Relaxed point defects in Dy2O3 (C2/m)

Each is one defect in a periodic cell, named by the atoms that it adds and removes. Nearby atoms may have rearranged, and its site needn't be the most stable one. Unless it was free, the lattice is the bulk crystal's, which may come from another functional.

One interstitial Te atom (Dy30O45Te), relaxed in r2SCAN with the lattice free:
76
Lattice="-1.5968 -0.0178 8.4696 7.1387 8.7256 -0.0555 -3.2034 17.4232 16.9009" pbc="T T T"
O 6.242 8.816 2.785
O 3.868 6.942 3.078
Dy 0.955 3.559 4.104
Dy 1.986 6.92 4.266
Dy 4.525 8.839 4.267
O 2.325 4.966 5.118
O 2.32 8.84 5.179
O -0.713 3.604 5.534
O 4.15 6.902 5.96
O 4.307 10.537 6.024
O 0.308 6.903 6.083
Dy -0.691 1.784 6.782
Dy -0.908 5.23 6.964
Dy 3.025 12.207 7.246
Dy 3.128 8.731 7.273
O 1.027 8.727 8.144
O 0.998 5.123 8.171
O -1.577 6.958 8.445
O 5.479 12.281 8.375
O 3.062 6.932 8.648
O 3.03 10.465 8.666
O 2.959 13.915 8.691
Dy 0.998 6.946 9.53
Dy 0.96 10.435 9.589
Dy 4.855 10.53 9.877
Dy 4.792 13.951 9.939
Dy 4.893 17.412 9.871
O -0.115 5.201 10.801
O -0.086 8.606 10.765
O -0.321 12.105 10.812
O 3.677 15.739 10.752
O 4.486 12.237 11.256
O 4.698 19.037 11.302
O 2.011 10.496 11.602
O 1.665 13.801 11.656
Dy -0.374 10.374 12.534
Dy -0.54 13.802 12.569
Dy 1.999 15.721 12.569
Te -2.375 6.949 12.68
Dy 3.031 19.082 12.731
Dy 2.762 12.25 12.77
O 0.377 12.128 13.703
O 0.118 15.7 13.757
O -2.098 10.386 14.049
O -2.257 13.825 14.05
O 2.654 20.69 14.37
O 2.475 14.018 14.54
O 2.504 17.423 14.504
Dy -2.434 15.648 15.317
Dy -2.403 8.673 15.366
Dy -2.467 12.094 15.428
Dy 1.323 19.141 15.62
Dy 1.391 15.677 15.775
O -0.642 12.159 16.639
O -0.674 15.692 16.657
O -0.703 19.2 16.73
O -3.091 10.343 16.93
O -3.161 13.938 16.914
O -3.196 17.401 16.877
O 1.485 20.865 17.006
O 1.391 17.501 17.134
Dy -0.739 13.892 18.032
Dy -0.659 17.443 18.057
Dy -0.541 20.924 18.116
Dy 3.216 24.416 18.419
Dy 3.079 20.84 18.523
O -1.761 15.721 19.345
O -1.872 19.375 19.366
O 0.946 20.813 19.829
O 3.101 22.669 19.757
O 0.063 17.658 20.186
Dy -2.206 17.543 21.004
Dy 1.39 22.504 21.202
O -3.916 17.378 22.449
O -1.761 19.234 22.376
Dy -0.156 22.604 24.148
